Relaxed structures: amorphous Y39Ta36Ti25 oxide

A learned potential made each cell by melting and quenching, and DFT then relaxed it at 0 K.

A cell of the glass, with its volume free (O67Ta12Ti8Y14), relaxed in r2SCAN+rVV10:
101
Lattice="10.8834 0 0 0 10.8834 0 0 0 10.8834" pbc="T T T"
Y 5.649 7.71 0.147
Ta 9.195 3.035 0.206
O 1.724 0.604 0.328
Y 5.347 3.262 0.549
Ta 3.224 5.674 0.477
O 9.819 10.668 0.504
O 1.537 4.455 0.696
Y 8.704 8.873 0.835
O 6.564 9.68 0.793
Ta 2.165 2.32 0.939
O 9.447 4.897 0.963
O 7.479 3.051 1.104
O 1.79 6.954 1.082
O 3.786 9.789 1.278
Ta 0.254 5.731 1.428
O 3.86 1.629 1.503
Ta 5.356 0.077 1.595
O 4.27 6.922 1.716
O 3.761 4.397 1.764
O 6.203 5.117 1.77
Ti 7.852 5.781 1.916
O 10.09 7.289 1.982
O 9.566 2.48 2.066
O 7.297 7.498 2.182
Y 10.48 0.408 2.444
O 6.245 1.486 2.632
O 1.237 2.193 2.634
O 0.798 9.453 2.821
Y 2.75 8.267 2.873
O 8.996 9.483 3.013
Ta 7.811 2.544 3.106
O 0.565 4.994 3.081
O 8.331 4.542 3.255
Ta 4.922 5.516 3.341
O 5.53 9.891 3.29
O 8.751 1.079 3.837
Ta 10.367 8.324 3.818
Ti 0.652 3.326 4.112
O 4.851 3.884 4.128
O 3.472 6.427 4.138
Y 7.205 8.403 4.239
O 6.378 6.208 4.339
O 9.049 7.11 4.522
O 1.13 7.519 4.508
O 3.166 9.588 4.559
O 7.345 2.952 4.962
O 2.097 3.602 4.967
Ta 4.903 10.266 5.136
O 10.753 2.103 5.424
O 10.56 4.621 5.408
Y 8.277 5.195 5.428
O 10.304 9.429 5.468
O 6.76 10.674 5.58
O 4.197 1.059 5.707
Y 1.902 5.731 5.66
O 5.505 8.433 5.698
Y 8.456 1.193 6.012
Y 5.07 3.069 6.1
Y 1.748 9.059 6.123
O 7.881 8.526 6.595
Ti 10.792 3.354 6.819
O 3.576 4.622 7.057
O 6.396 4.766 7.119
O 4.462 9.932 7.15
O 9.025 3.238 7.174
O 2.752 7.321 7.154
O 1.788 10.868 7.326
O 0.2 7.908 7.371
Ta 9.523 8.961 7.381
Ti 6.228 9.104 7.43
O 6.824 2 7.468
Ti 3.419 0.538 7.607
O 1.032 4.787 7.553
O 8.751 6.057 7.605
O 9.654 10.785 7.732
O 3.729 2.347 7.862
Y 4.498 6.307 8.116
O 0.991 2.439 8.221
Ti 7.415 3.732 8.18
Ta 2.457 3.703 8.454
O 6.852 10.446 8.557
O 5.987 7.827 8.661
Y 1.472 7.367 9.055
O 9.135 8.348 9.221
Ti 6.842 1.215 9.287
O 3.682 0.03 9.399
O 2.638 5.496 9.413
Ta 9.015 6.314 9.405
O 6.249 3.18 9.458
Y 0.028 0.535 9.587
O 8.633 4.349 9.606
O 1.183 9.437 9.749
O 8.581 1.677 9.767
O 10.748 6.27 10.119
O 3.492 8.044 10.056
O 3.128 3.114 10.247
O 4.906 5.617 10.355
Ti 2.827 9.819 10.47
O 5.853 1.08 10.845
O 0.117 2.506 10.807
O 7.748 6.737 10.793

A cell of the glass, with its volume free (O66Ta12Ti9Y12), relaxed in r2SCAN+rVV10:
99
Lattice="10.725 0 0 0 10.725 0 0 0 10.725" pbc="T T T"
Ti 9.045 8.787 0.065
Ti 6.271 2.902 0.401
O 4.004 9.925 0.695
Ta 9.167 3.785 0.787
O 3.014 6.859 0.772
O 1.795 1.778 0.887
O 4.981 1.928 1.149
O 9.911 10.199 1.142
Y 7.139 6.443 1.165
Y 6.054 10.672 1.257
Y 0.786 6.325 1.435
O 3.05 4.216 1.713
O 5.676 4.652 1.693
O 9.911 2.296 1.797
O 8.864 8.086 1.826
O 7.56 3.064 2.039
O 0.984 8.4 2.01
O 9.04 5.323 2.056
Ta 3.973 5.747 2.18
O 5.234 7.336 2.221
Ti 10.247 9.248 2.624
Y 2.802 9.459 2.561
O 0.694 4.399 2.719
O 7.722 0.549 2.786
Y 1.483 2.247 2.963
O 5.967 9.487 3.233
O 3.473 0.865 3.302
O 2.509 6.413 3.278
O 0.911 10.514 3.334
Ti 8.722 2.103 3.44
Ti 6.43 4.178 3.396
O 7.195 6.114 3.549
O 10.649 6.676 3.736
O 4.865 5.296 3.928
Ti 5.872 7.527 4.005
O 8.234 3.813 4.224
Ta 9.13 5.585 4.152
O 10.312 1.816 4.271
O 5.718 2.898 4.425
Ta 1.341 5.176 4.371
O 9.331 9.825 4.365
Ta 7.273 10.337 4.42
O 2.449 3.65 4.509
O 3.332 9.452 4.733
Ti 3.794 0.451 4.967
O 7.244 8.473 5.044
O 7.827 1.401 5.14
O 10.464 4.63 5.301
Ta 0.175 10.723 5.286
O 5.708 0.2 5.43
O 4.833 7.401 5.374
O 1.923 1.044 5.629
O 8.519 6.422 5.685
Y 4.186 4.273 5.805
O 2.344 5.898 5.972
O 0.886 9.163 6.078
Ti 6.296 2.043 6.209
O 4.283 1.894 6.392
Y 3.152 8.131 6.568
O 10.061 0.651 6.779
O 6.13 3.77 6.793
Ta 7.863 7.854 6.816
O 2.59 3.544 7.342
O 7.631 9.679 7.387
Ta 2.537 1.585 7.482
O 2.928 10.296 7.527
Y 9.671 2.868 7.715
O 6.533 7.054 7.671
O 9.562 7.623 7.746
O 7.453 1.653 7.78
Ta 2.027 5.359 7.93
O 4.069 5.818 7.946
O 0.229 4.802 8.104
O 1.634 7.23 8.146
O 8.521 4.923 8.222
Y 0.388 9.205 8.275
O 0.893 1.785 8.382
Y 6.347 5.059 8.637
O 3.875 8.353 8.941
Ta 7.367 0.09 8.967
Ta 9.692 6.146 9.077
O 5.515 10.552 9.097
O 3.448 1.38 9.173
O 9.349 10.247 9.374
Ta 3.559 10.142 9.562
O 5.259 3.499 9.757
O 2.515 5.068 9.769
Ti 3.81 6.676 9.763
O 9.604 2.745 9.899
O 1.662 10.093 9.888
O 8.23 6.958 10.057
O 10.562 7.782 10.14
O 5.412 6.321 10.339
O 7.236 1.373 10.538
Y 0.115 1.018 10.575
O 7.574 4.412 10.638
O 10.362 5.135 10.644
O 7.287 9.412 10.595
Y 3.261 3.04 10.65

A cell of the glass, with its volume free (O67Ta12Ti8Y14), relaxed in r2SCAN+rVV10:
101
Lattice="10.8306 0 0 0 10.8306 0 0 0 10.8306" pbc="T T T"
O 0.826 2.455 0.042
O 6.381 2.435 0.085
O 8.813 2.529 0.109
Ti 9.377 9.534 0.066
O 1.989 7.803 0.167
O 10.161 8.029 0.33
Ti 4.415 3.315 0.369
O 7.505 9.277 0.414
Ti 7.126 0.431 0.709
Y 3.602 6.336 0.747
Ta 10.452 1.48 1.136
O 7.889 5.02 1.065
Ta 2.655 9.493 1.067
O 0.597 4.85 1.158
O 5.566 10.659 1.177
O 3.158 4.025 1.434
Y 9.694 6.19 1.4
O 4.17 8.475 1.381
O 8.982 0.111 1.508
O 0.61 10.554 1.536
Ta 7.581 3.308 1.641
O 3.058 0.35 1.966
O 5.504 3.336 2.028
Y 6.19 8.432 2.294
O 7.114 1.428 2.36
O 9.362 2.7 2.363
O 5.393 6.293 2.372
O 8.402 7.618 2.629
O 0.815 1.823 2.743
O 2.456 6.314 2.873
O 1.955 8.996 2.873
Y 4.932 1.047 2.998
Y 1.322 4.305 3.169
Ti 5.437 4.786 3.304
Ta 1.436 0.003 3.401
O 10.011 5.128 3.543
O 7.266 4.159 3.602
Y 8.792 1.142 3.882
O 5.307 9.97 3.908
O 10.796 7.763 3.989
O 4.346 2.816 4.325
Ta 1.949 7.372 4.369
Ta 8.966 8.109 4.353
O 2.91 0.604 4.48
O 8.34 9.944 4.474
O 6.805 8.185 4.606
O 10.793 0.165 4.651
O 6.818 1.175 4.871
O 5.09 5.158 4.986
Ta 8.882 4.706 5.053
O 9.131 2.816 5.222
O 1.533 3.026 5.254
O 1.523 5.812 5.294
O 1.726 9.299 5.283
Ta 6.499 10.1 5.418
O 8.54 6.655 5.507
Ta 3.118 2.147 5.639
O 3.462 7.5 5.616
Y 6.093 3.039 5.891
Y 6.165 6.718 6.151
O 4.861 0.643 6.3
O 7.334 4.693 6.253
Ti 0.283 9.863 6.32
O 9.86 8.636 6.363
O 10.049 4.865 6.577
Y 10.67 2.778 6.782
O 5.678 8.934 6.778
Y 3.497 9.503 6.752
O 4.051 3.169 6.968
O 7.707 10.568 7.058
O 10.55 0.564 7.335
O 2.669 1.056 7.329
Y 2.756 5.942 7.331
O 4.932 5.804 7.814
Y 9.544 6.683 7.825
O 1.385 9.664 7.861
O 6.183 2.313 8.104
O 0.879 7.071 8.122
Ta 4.497 1.398 8.239
O 8.963 2.212 8.164
O 7.297 7.063 8.181
Ti 8.906 0.153 8.298
O 3.327 7.918 8.385
O 1.033 3.243 8.502
O 4.819 10.518 8.799
Y 6.545 9.046 9.048
O 8.971 9.224 9.024
Y 1.335 0.963 9.169
O 7.462 4.575 9.191
Ti 6.062 5.931 9.204
Ti 1.788 8.292 9.153
Ta 7.639 2.764 9.352
O 7.52 0.526 9.628
O 2.381 5.364 9.68
O 10.181 5.376 9.671
O 3.685 2.134 9.82
O 10.272 0.326 10.139
Ta 0.854 4.386 10.096
O 2.366 10.131 10.13
O 5.602 7.343 10.214
O 4.975 4.798 10.453

A cell of the glass, with its volume free (O64Ta12Ti8Y12), relaxed in r2SCAN+rVV10:
96
Lattice="10.8227 0 0 0 10.8227 0 0 0 10.8227" pbc="T T T"
O 9.851 6.604 0.02
O 0.564 0.133 0.249
O 3.562 3.617 0.151
O 1.671 6.433 0.266
O 2.821 9.135 0.542
O 7.004 0.871 0.583
Y 4.796 1.814 0.613
Ti 3.26 5.343 0.626
O 8.924 4.299 0.77
Y 7.871 7.727 0.8
O 10.5 2.284 0.986
Y 9.144 0.386 1.16
O 6.36 3.331 1.467
O 4.441 6.083 1.633
Ta 0.229 6.753 1.562
Ta 1.69 10.16 1.569
O 2.553 1.17 1.743
O 0.315 8.703 1.747
O 5.598 9.544 2.171
Ta 9.874 3.419 2.377
O 2.582 4.113 2.435
O 0.265 5.025 2.409
O 8.455 9.613 2.533
O 8.685 1.966 2.71
O 9.413 7 2.748
O 1.91 6.94 2.827
O 6.802 7.35 2.843
Y 4.286 7.794 2.868
O 4.609 2.11 3.006
O 2.965 9.59 3.16
Ta 2.799 2.354 3.269
O 8.485 4.377 3.446
O 0.66 10.598 3.398
O 0.504 2.663 3.543
Y 6.769 2.644 3.61
Ta 6.819 9.547 3.559
Ti 7.594 5.963 3.791
Ta 2.1 5.36 3.874
Y 10.046 8.839 3.904
O 5.98 4.999 4.031
O 6.804 0.427 4.271
O 3.662 6.197 4.632
Ti 2.134 10.058 4.681
O 9.465 0.483 4.832
O 2.291 1.242 4.786
O 3.135 3.742 4.826
O 5.333 8.658 4.763
Ti 0.149 1.34 4.903
O 0.731 5.316 5.107
O 8.115 8.857 5.072
O 1.245 8.515 5.234
Ta 4.785 4.564 5.481
O 5.825 3.009 5.621
O 7.766 6.209 5.559
O 0.711 10.685 6.149
O 10.199 7.27 6.186
O 3.292 10.087 6.159
O 0.151 2.417 6.434
Y 8.064 10.766 6.41
Ta 4.969 9.208 6.546
O 5.764 0.032 6.717
O 8.204 2.222 6.81
Ta 8.387 7.502 6.811
Ti 0.654 5.664 6.936
Ta 0.475 8.895 7.062
O 5.039 5.191 7.222
O 6.67 8.399 7.229
Y 2.258 0.985 7.392
O 3.927 2.339 7.393
O 2.059 4.802 7.428
O 9.447 9.257 7.431
Y 6.02 2.012 7.715
Ti 9.62 2.845 7.663
O 10.108 4.754 7.788
O 1.081 7.237 7.985
O 4.186 8.19 7.963
O 8.164 6.59 8.392
O 1.582 9.706 8.38
O 7.477 0.336 8.553
Y 3.482 3.925 8.769
Y 5.83 6.81 8.812
O 10.254 1.58 8.879
O 8.459 3.668 9.261
O 2.174 1.981 9.36
Y 2.582 7.941 9.499
O 5.788 3.225 9.592
O 4.991 0.392 9.76
Ti 9.807 4.941 9.804
O 3.874 6.023 9.759
Ta 6.702 10.363 10.035
O 0.398 3.973 10.053
Ti 0.607 1.936 10.19
O 6.182 8.486 10.208
Ta 7.125 4.019 10.746
O 6.811 5.832 10.668
O 8.45 9.599 10.697

A cell of the glass, with its volume free (O69Ta12Ti9Y14), relaxed in r2SCAN+rVV10:
104
Lattice="11.1034 0 0 0 11.1034 0 0 0 11.1034" pbc="T T T"
O 8.998 0.02 0.098
O 1.722 7.694 0.166
O 3.396 3.079 0.271
Ta 10.511 4.674 0.478
Ta 0.132 10.931 0.453
O 9.978 6.598 0.595
Ti 7.57 10.425 0.785
O 6.327 0.723 0.978
O 6.714 5.862 1.038
O 4.341 8.394 0.953
O 1.887 10.702 0.978
O 8.465 4.129 1.088
O 10.661 8.982 1.138
O 5.751 3.458 1.156
O 7.912 8.604 1.318
O 0.994 5.423 1.351
Y 8.994 1.902 1.564
O 10.718 3.324 1.761
O 3.54 5.313 1.781
Ti 3.857 3.366 1.936
Y 2.481 8.864 1.928
O 10.634 0.468 2.142
Y 5.995 7.701 2.151
Ta 9.42 7.914 2.298
Ta 6.858 4.36 2.43
O 4.396 1.523 2.658
O 8.008 11.078 2.661
O 2.161 3.116 2.827
Ti 2.013 5.535 2.9
Ta 6.114 0.719 3.023
O 7.272 2.43 2.975
O 5.629 9.967 3.167
O 9.638 6.324 3.294
O 1.679 7.28 3.301
O 6.312 5.95 3.48
Ti 0.236 3.153 3.61
O 5.174 3.928 3.568
O 7.821 7.964 3.695
O 10.281 8.839 3.694
O 9.75 2.229 3.927
O 3.232 10.03 4.041
O 4.634 7.449 4.058
Y 9.909 10.986 4.095
Y 2.715 1.314 4.154
O 8.083 4.549 4.157
O 0.564 4.868 4.159
O 3.118 5.201 4.404
O 0.96 10.862 4.415
Ta 7.966 6.395 4.761
Ti 4.76 9.05 4.766
Ta 4.94 5.329 4.942
Y 0.056 7.057 4.896
O 6.047 1.16 4.981
O 1.026 2.412 5.043
Y 7.996 2.681 5.298
O 8.456 0.391 5.634
O 3.645 2.623 5.653
O 6.302 9.433 5.741
Ta 1.998 9.89 5.652
O 6.442 6.399 5.939
Y 1.953 4.163 6.092
O 9.279 6.649 6.091
O 3.498 8.667 6.118
O 5.865 3.944 6.162
O 0.769 8.684 6.346
O 2.475 0.348 6.524
O 0.911 6.038 6.612
Ta 6.934 10.962 6.618
Ti 5.068 2.293 6.671
O 3.869 5.649 6.678
O 8.852 3.867 7.079
O 5.032 0.266 7.192
O 7.113 1.846 7.381
Y 2.345 7.351 7.636
O 0.611 3.739 7.786
Y 10.135 5.569 7.954
O 7.87 10.12 8.001
Y 5.572 5.849 8.117
O 4.27 2.358 8.312
Ta 3.352 0.349 8.387
O 9.878 1.743 8.523
Ti 8.419 2.78 8.482
O 2.927 9.602 8.516
O 6.191 7.901 8.589
O 1.818 1.368 8.968
O 7.636 5.467 9.124
Ti 7.692 8.705 9.134
O 0.645 6.669 9.192
Ta 0.377 2.588 9.259
O 3.728 6.818 9.267
O 9.304 7.845 9.381
O 9.807 4.04 9.797
O 4.396 0.124 9.937
O 5.305 4.592 9.936
O 0.196 9.744 9.938
Y 4.546 8.871 9.962
O 7.344 2.81 10.053
O 6.703 9.551 10.444
Y 5.214 2.164 10.456
O 0.995 4.055 10.452
Ta 11.069 7.953 10.464
Ti 7.012 4.683 10.584
Y 2.711 5.509 10.814
O 11.03 1.588 10.916

A cell of the glass, with its volume free (O64Ta12Ti8Y12), relaxed in r2SCAN+rVV10:
96
Lattice="10.7706 0 0 0 10.7706 0 0 0 10.7706" pbc="T T T"
O 3.963 1.067 0.08
O 9.546 5.982 0.061
O 0.198 0.57 0.287
O 7.105 4.229 0.432
O 6.98 6.915 0.461
O 8.282 9.32 0.47
Y 5.302 5.429 0.637
Ta 2.286 3.746 0.721
Ta 2.485 7.878 0.672
O 4.353 7.445 1.005
O 0.314 3.761 1.122
O 1.809 5.804 1.053
Y 10.285 9.313 1.154
O 8.894 2.295 1.374
O 1.871 9.753 1.466
Y 6.35 8.681 1.614
O 1.941 1.829 1.692
Ta 10.365 5.557 1.731
Ta 10.658 1.75 1.886
O 6.09 2.142 2.06
Ta 7.508 3.419 2.06
O 3.332 3.885 2.307
O 10.146 7.47 2.382
O 8.902 4.778 2.553
O 7.27 10.448 2.619
O 10.049 0.143 2.67
O 2.34 7.829 2.703
O 4.582 10.176 2.745
O 6.215 4.953 2.882
Ti 5.898 0.696 3.182
Ti 2.891 9.625 3.284
O 0.584 5.53 3.418
Y 2.729 5.749 3.351
O 0.132 2.556 3.636
O 6.957 7.855 3.645
O 1.977 0.203 3.945
Y 2.725 2.247 4.041
O 7.854 2.74 4.088
Ta 6.295 6.252 4.27
Ti 0.058 7.285 4.259
Y 8.768 10.13 4.324
O 4.914 1.906 4.473
O 4.453 6.609 4.539
O 0.054 9.09 4.658
O 6.773 0.397 4.926
Ti 9.612 2.657 5.049
O 2.526 4.192 4.988
O 3.242 9.11 5.046
O 9.613 6.74 5.314
O 1.701 6.776 5.279
O 9.759 0.984 5.52
Ta 6.471 2.404 5.707
O 7.129 5.775 5.788
O 10.632 4.109 5.955
Ti 3.584 7.551 6.094
Y 1.364 10.121 6.094
O 2.022 1.485 6.317
Ta 1.512 5.056 6.312
O 8.206 9.173 6.257
O 5.447 3.754 6.354
O 8.246 3.123 6.462
Y 6.114 9.908 6.606
Y 8.931 5.392 6.941
O 5.119 7.963 6.88
O 3.239 5.98 7.014
O 6.467 1.342 7.319
O 2.45 8.509 7.4
O 2.111 3.961 7.787
O 0.471 6.138 7.767
O 10.74 8.924 7.777
Ti 8.837 8.899 7.884
Ta 1.66 2.093 8.097
O 10.621 2.231 8.132
Y 4.389 4.545 8.173
O 4.62 10.326 8.175
O 4.068 2.313 8.428
Y 8.471 2.215 8.486
O 8.596 7.085 8.481
Ta 1.221 7.646 8.584
O 6.985 9.083 8.567
O 8.87 10.639 8.745
O 1.861 0.268 8.833
O 8.246 4.427 8.848
Y 4.857 8.193 9.196
Ta 5.031 0.99 9.28
O 5.682 5.972 9.257
O 2.791 6.993 9.59
O 6.856 1.348 9.869
Ti 7.948 5.959 9.903
Ti 7.472 10.264 9.972
O 1.887 2.421 10.088
O 3.094 9.353 10.289
O 3.691 4.33 10.379
O 0.677 8.104 10.424
O 5.734 9.854 10.564
Ta 2.174 0.373 10.736
